Relaxed structures: P63/mmc Mg(10-11) on Fm-3m VN(100)

4 cells of Mg(10-11) on 9 of VN(100), with [1-210] along [01-3]; the film is strained by +4.5% and −2.5% in the plane and −0.6% along its normal. The learned potential PET-MAD placed the film on the substrate, for up to three pairs of terminations. DFT then relaxed up to 6 Å on each side of the interface, with the rest of the substrate held and the rest of the film rigid, and the same atoms of each slab alone.

The interface (Mg40N54V54), relaxed in r2SCAN+rVV10:
148
Lattice="2.8987 5.7975 0 -11.595 2.8987 0 0 0 35.84" pbc="T T F"
N -11.59 2.902 6.717
N -8.692 2.902 6.717
N -5.793 2.902 6.717
N -2.894 2.902 6.717
N 0.005 2.902 6.717
N -8.692 5.801 6.717
N -5.793 5.801 6.717
N -2.894 5.801 6.717
N 0.005 5.801 6.717
V -4.348 1.45 6.965
V -1.449 1.45 6.965
V -10.145 4.349 6.965
V -7.246 4.349 6.965
V -4.348 4.349 6.965
V -1.449 4.349 6.965
V 1.45 4.349 6.965
V -7.246 7.248 6.965
V -4.348 7.248 6.965
V -8.694 2.895 8.767
V -5.795 2.895 8.767
V -2.897 2.895 8.767
V 0.002 2.895 8.767
V -8.694 5.794 8.767
V -5.795 5.794 8.767
V -2.897 5.794 8.767
V 0.002 5.794 8.767
V -8.694 8.693 8.767
N -4.344 1.447 8.878
N -1.445 1.447 8.878
N -10.142 4.346 8.878
N -7.243 4.346 8.878
N -4.344 4.346 8.878
N -1.445 4.346 8.878
N 1.453 4.346 8.878
N -7.243 7.245 8.878
N -4.344 7.245 8.878
N 0 0 10.913
V -4.348 1.449 10.913
V -1.449 1.449 10.913
N -8.696 2.899 10.913
N -5.797 2.899 10.913
N -2.899 2.899 10.913
N 0 2.899 10.913
V -10.146 4.348 10.913
V -7.247 4.348 10.913
V -4.348 4.348 10.913
V -1.449 4.348 10.913
V 1.449 4.348 10.913
N -8.696 5.798 10.913
N -5.798 5.798 10.913
N -2.899 5.798 10.913
N 0 5.798 10.913
V -7.247 7.247 10.913
V -4.348 7.247 10.913
V -0.104 0.057 12.865
N -4.347 1.459 12.948
V -8.616 2.84 12.859
V -5.917 2.837 12.874
V -0.036 2.763 12.875
V -2.909 3.126 12.873
V -2.877 5.608 12.889
V -8.626 5.818 12.885
V 0.165 5.833 12.869
V -5.857 5.891 12.863
N -1.508 1.519 12.998
N -10.127 4.336 12.972
N -4.456 4.347 12.974
N 1.45 4.304 12.978
N -7.243 4.357 12.968
N -1.335 4.364 12.968
N -4.327 7.169 13
N -7.277 7.321 12.967
N -0.003 0.005 14.989
N -8.689 2.896 14.966
N -5.803 2.875 15.007
N -2.89 2.918 14.977
N -0.013 2.876 15.014
N -8.69 5.829 14.972
N -5.814 5.767 14.978
N -2.889 5.811 14.98
N -0.008 5.792 14.973
V -1.49 1.431 15.147
V -4.304 1.462 15.11
V -7.268 4.327 15.082
V -10.118 4.361 15.098
V -4.346 4.353 15.093
V -1.437 4.361 15.082
V 1.415 4.354 15.107
V -4.379 7.199 15.137
V -7.201 7.254 15.075
V -2.994 2.839 16.939
V -8.743 2.923 16.913
V -5.779 2.871 16.946
V -8.737 5.755 16.9
V -5.765 5.898 16.926
V -2.951 5.901 16.933
V -0.02 5.853 16.93
V -8.725 8.571 16.931
V 0.17 2.832 16.958
N -1.444 4.33 17.097
N -7.232 4.367 17.139
N -1.442 1.459 17.189
N -10.156 4.266 17.218
N 1.439 4.332 17.228
N -4.344 4.378 17.166
N -7.26 7.217 17.156
N -4.376 7.319 17.247
N -4.379 1.424 17.266
Mg -1.1 4.258 19.177
Mg -7.145 4.7 19.225
Mg -1.661 1.252 19.293
Mg -4.084 4.576 19.315
Mg -5.022 7.446 19.34
Mg -4.766 1.547 19.446
Mg -10.275 3.843 19.35
Mg 2.039 4.086 19.399
Mg -2.72 2.807 21.618
Mg -7.101 6.852 21.577
Mg -8.532 3.92 21.738
Mg 0.403 2.817 21.829
Mg -1.094 5.613 21.762
Mg -5.499 4.105 21.973
Mg 1.955 5.731 22.009
Mg -3.914 6.938 22.048
Mg -4.54 1.8 24.033
Mg -10.338 3.249 24.033
Mg -3.091 4.699 24.033
Mg -8.888 6.148 24.033
Mg -1.455 1.927 24.452
Mg -7.253 3.377 24.452
Mg -0.006 4.826 24.452
Mg -5.803 6.275 24.452
Mg 0.866 2.419 26.424
Mg -4.931 3.868 26.424
Mg 2.316 5.317 26.424
Mg -3.482 6.767 26.424
Mg -3.283 1.122 26.869
Mg -9.081 2.572 26.869
Mg -1.834 4.021 26.869
Mg -7.631 5.47 26.869
Mg -0.967 1.565 28.873
Mg -6.765 3.014 28.873
Mg 0.482 4.464 28.873
Mg -5.315 5.913 28.873
Mg -3.656 3.252 29.242
Mg -9.454 4.701 29.242
Mg -2.207 6.151 29.242
Mg -8.004 7.6 29.242

The strained slab of P63/mmc Mg(10-11) alone (Mg40), relaxed in r2SCAN+rVV10:
40
Lattice="2.8987 5.7975 0 -11.595 2.8987 0 0 0 23.04" pbc="T T F"
Mg -0.571 3.275 6.522
Mg -6.379 4.713 6.527
Mg 0.873 6.171 6.521
Mg -4.927 7.606 6.525
Mg -4.715 2.055 6.892
Mg -10.506 3.513 6.885
Mg -3.264 4.959 6.886
Mg -9.055 6.412 6.889
Mg -2.398 2.512 8.895
Mg -8.199 3.953 8.899
Mg -0.95 5.409 8.894
Mg -6.748 6.854 8.898
Mg 0.7 2.664 9.338
Mg -5.097 4.112 9.338
Mg 2.149 5.566 9.337
Mg -3.65 7.01 9.342
Mg -4.227 1.707 11.311
Mg -10.025 3.157 11.311
Mg -2.778 4.606 11.311
Mg -8.576 6.055 11.311
Mg -1.143 1.835 11.729
Mg -6.94 3.284 11.729
Mg 0.307 4.733 11.729
Mg -5.491 6.183 11.729
Mg -4.619 3.775 13.702
Mg -10.416 5.225 13.702
Mg -3.169 6.674 13.702
Mg -8.967 8.123 13.702
Mg -2.97 1.03 14.146
Mg -8.768 2.479 14.146
Mg -1.521 3.928 14.146
Mg -7.319 5.378 14.146
Mg -0.655 1.472 16.15
Mg -6.452 2.922 16.15
Mg 0.795 4.371 16.15
Mg -5.003 5.82 16.15
Mg -3.343 3.159 16.519
Mg -9.141 4.609 16.519
Mg -1.894 6.058 16.519
Mg -7.692 7.507 16.519
